Relaxed structures: I4/mmm Bi2O2Se(103) on P-4m2 AlInP2(100) [zincblende (110)]

2 cells of Bi2O2Se(103) on 3 of AlInP2(100), with [010] along [010]; the film is strained by +3.0% and +1.0% in the plane and −1.7% along its normal. The learned potential PET-MAD placed the film on the substrate, for up to three pairs of terminations. DFT then relaxed up to 6 Å on each side of the interface, with the rest of the substrate held and the rest of the film rigid, and the same atoms of each slab alone.

The strained slab of I4/mmm Bi2O2Se(103) alone (32 Bi, 32 O and 16 Se atoms), relaxed in r2SCAN+rVV10:
80
Lattice="3.9996 0 0 0 17.0639 0 0 0 33.6" pbc="T T F"
O 2.252 3.745 6.506
O 3.965 12.278 6.505
Bi 2.259 5.912 7.041
Bi 3.959 14.446 7.041
Bi 0.551 2.849 7.348
Se 0.25 8.432 7.306
Bi 1.665 11.382 7.35
Se 1.969 16.964 7.305
O 0.245 5.048 7.822
O 1.973 13.581 7.823
O 2.199 6.257 9.219
O 0.019 14.79 9.22
Bi 0.092 0.016 9.589
Bi 2.138 8.547 9.588
Se 1.926 2.722 9.824
Se 0.286 11.255 9.824
Bi 0.245 5.474 10.147
Bi 1.978 14.005 10.146
O 0.191 7.632 10.598
O 2.027 16.163 10.598
O 0.109 0.473 11.983
O 2.109 9.005 11.983
Bi 0.112 2.74 12.472
Bi 2.111 11.272 12.472
Se 2.105 5.4 12.655
Se 0.105 13.932 12.655
Bi 0.113 8.137 12.837
Bi 2.113 16.669 12.837
O 2.108 1.842 13.33
O 0.108 10.374 13.33
O 0.109 3.182 14.748
O 2.109 11.713 14.748
Bi 0.112 5.448 15.236
Bi 2.111 13.98 15.236
Se 2.105 8.108 15.42
Se 0.105 16.64 15.42
Bi 2.113 2.313 15.601
Bi 0.113 10.845 15.601
O 2.108 4.55 16.094
O 0.108 13.082 16.094
O 0.109 5.89 17.512
O 2.109 14.422 17.512
Bi 0.112 8.156 18.001
Bi 2.111 16.688 18.001
Se 0.105 2.285 18.184
Se 2.105 10.816 18.184
Bi 2.113 5.022 18.366
Bi 0.113 13.554 18.366
O 2.108 7.258 18.858
O 0.108 15.79 18.858
O 2.109 0.066 20.276
O 0.109 8.598 20.276
Bi 2.111 2.332 20.765
Bi 0.112 10.864 20.765
Se 0.105 4.993 20.949
Se 2.105 13.525 20.949
Bi 2.113 7.73 21.13
Bi 0.113 16.262 21.13
O 0.108 1.435 21.623
O 2.108 9.967 21.623
O 2.093 2.815 22.996
O 0.093 11.347 22.996
Bi 2.015 4.992 23.436
Bi 0.015 13.524 23.436
Se 0.264 7.681 23.75
Se 2.264 16.213 23.75
Bi 0.033 1.911 24.019
Bi 2.033 10.443 24.019
O 0.059 4.181 24.379
O 2.058 12.713 24.379
O 2.011 5.396 25.78
O 0.012 13.928 25.78
Bi 1.69 7.628 26.221
Bi 3.69 16.16 26.221
Se 2.122 1.942 26.275
Se 0.122 10.474 26.275
Bi 3.977 4.569 26.558
Bi 1.977 13.101 26.558
O 3.986 6.716 27.075
O 1.987 15.248 27.075

The interface (15 Al, 32 Bi, 15 In, 32 O, 30 P and 16 Se atoms), relaxed in r2SCAN+rVV10:
140
Lattice="3.9996 0 0 0 17.0639 0 0 0 56" pbc="T T F"
P 3.997 1.447 7.522
P 3.997 7.135 7.522
P 3.997 12.823 7.522
Al 1.998 2.474 8.196
Al 1.998 8.162 8.196
Al 1.998 13.85 8.196
In 0.002 0.021 9.647
In 0.002 5.709 9.647
In 0.002 11.397 9.647
P 2 4.163 9.815
P 2 9.851 9.815
P 2 15.539 9.815
P 0.001 1.526 11.734
P 0.001 7.214 11.734
P 0.001 12.902 11.734
Al 2.001 2.829 11.791
Al 2.001 8.517 11.791
Al 2.001 14.204 11.791
In 0 0 13.763
P 2 4.138 13.763
In 0 5.688 13.763
P 2 9.826 13.763
In 0 11.376 13.763
P 2 15.514 13.763
P 0 1.55 15.763
Al 2 2.844 15.763
P 0 7.238 15.763
Al 2 8.532 15.763
P 0 12.925 15.763
Al 2 14.22 15.763
In 0 0 17.763
P 2 4.138 17.763
In 0 5.688 17.763
P 2 9.826 17.763
In 0 11.376 17.763
P 2 15.514 17.763
P 0 1.55 19.763
Al 2 2.844 19.763
P 0 7.238 19.763
Al 2 8.532 19.763
P 0 12.925 19.763
Al 2 14.22 19.763
In 3.983 11.361 21.75
P 1.984 15.551 21.718
In 3.986 0.009 21.752
P 1.999 4.118 21.781
In 3.999 5.673 21.782
P 1.986 9.799 21.799
P 3.938 13.024 23.636
Al 1.939 14.313 23.736
P 0.01 1.496 23.798
Al 2.018 2.781 23.772
Al 2.005 8.491 23.807
P 0.003 7.193 23.854
In 3.916 16.838 25.648
In 3.994 5.527 25.74
P 1.923 9.983 25.657
In 3.9 11.586 25.664
P 1.997 3.919 25.821
P 1.921 15.334 25.871
O 1.907 9.32 27.168
O 3.995 0.937 27.564
Bi 1.376 12.669 27.914
Bi 3.892 3.165 28.155
Se 0.774 6.185 28.206
Bi 0.041 9.031 28.585
Bi 1.598 0.1 28.767
Se 3.936 14.742 28.85
O 1.89 2.414 29.127
O 0.107 11.212 29.123
O 3.896 3.806 30.541
Se 1.885 8.692 30.809
O 1.976 12.431 30.766
Bi 3.925 5.998 31.068
Se 0.066 0.379 31.172
Bi 1.95 14.54 31.172
Bi 0.003 11.535 31.297
Bi 1.851 2.926 31.36
O 1.885 5.192 31.918
O 3.97 13.72 32.047
O 3.938 6.492 33.41
O 1.938 15.024 33.41
Bi 1.94 0.227 33.898
Bi 3.94 8.759 33.898
Se 3.934 2.887 34.082
Se 1.934 11.419 34.082
Bi 1.942 5.624 34.264
Bi 3.941 14.156 34.264
O 1.937 7.861 34.756
O 3.937 16.393 34.756
O 1.938 0.668 36.174
O 3.938 9.2 36.174
Bi 1.94 2.935 36.663
Bi 3.94 11.467 36.663
Se 3.934 5.595 36.846
Se 1.934 14.127 36.846
Bi 1.942 8.332 37.028
Bi 3.941 16.864 37.028
O 3.937 2.037 37.521
O 1.937 10.569 37.521
O 1.938 3.377 38.939
O 3.938 11.909 38.939
Bi 1.94 5.643 39.427
Bi 3.94 14.175 39.427
Se 3.934 8.303 39.611
Se 1.934 16.835 39.611
Bi 3.941 2.509 39.792
Bi 1.942 11.04 39.792
O 3.937 4.745 40.285
O 1.937 13.277 40.285
O 1.938 6.085 41.703
O 3.938 14.617 41.703
Bi 1.94 8.351 42.192
Bi 3.94 16.883 42.192
Se 1.934 2.48 42.375
Se 3.934 11.012 42.375
Bi 3.941 5.217 42.557
Bi 1.942 13.749 42.557
O 3.937 7.453 43.049
O 1.937 15.986 43.049
O 3.921 0.302 44.422
O 1.922 8.834 44.422
Bi 3.844 2.479 44.862
Bi 1.844 11.011 44.862
Se 2.093 5.168 45.176
Se 0.093 13.7 45.176
Bi 3.862 7.93 45.445
Bi 1.862 16.462 45.445
O 1.887 1.668 45.805
O 3.887 10.2 45.805
O 3.84 2.883 47.207
O 1.84 11.415 47.207
Bi 3.519 5.115 47.647
Bi 1.519 13.647 47.647
Se 1.951 7.961 47.701
Se 3.951 16.493 47.701
Bi 1.806 2.056 47.984
Bi 3.806 10.588 47.984
O 1.816 4.203 48.501
O 3.815 12.735 48.501
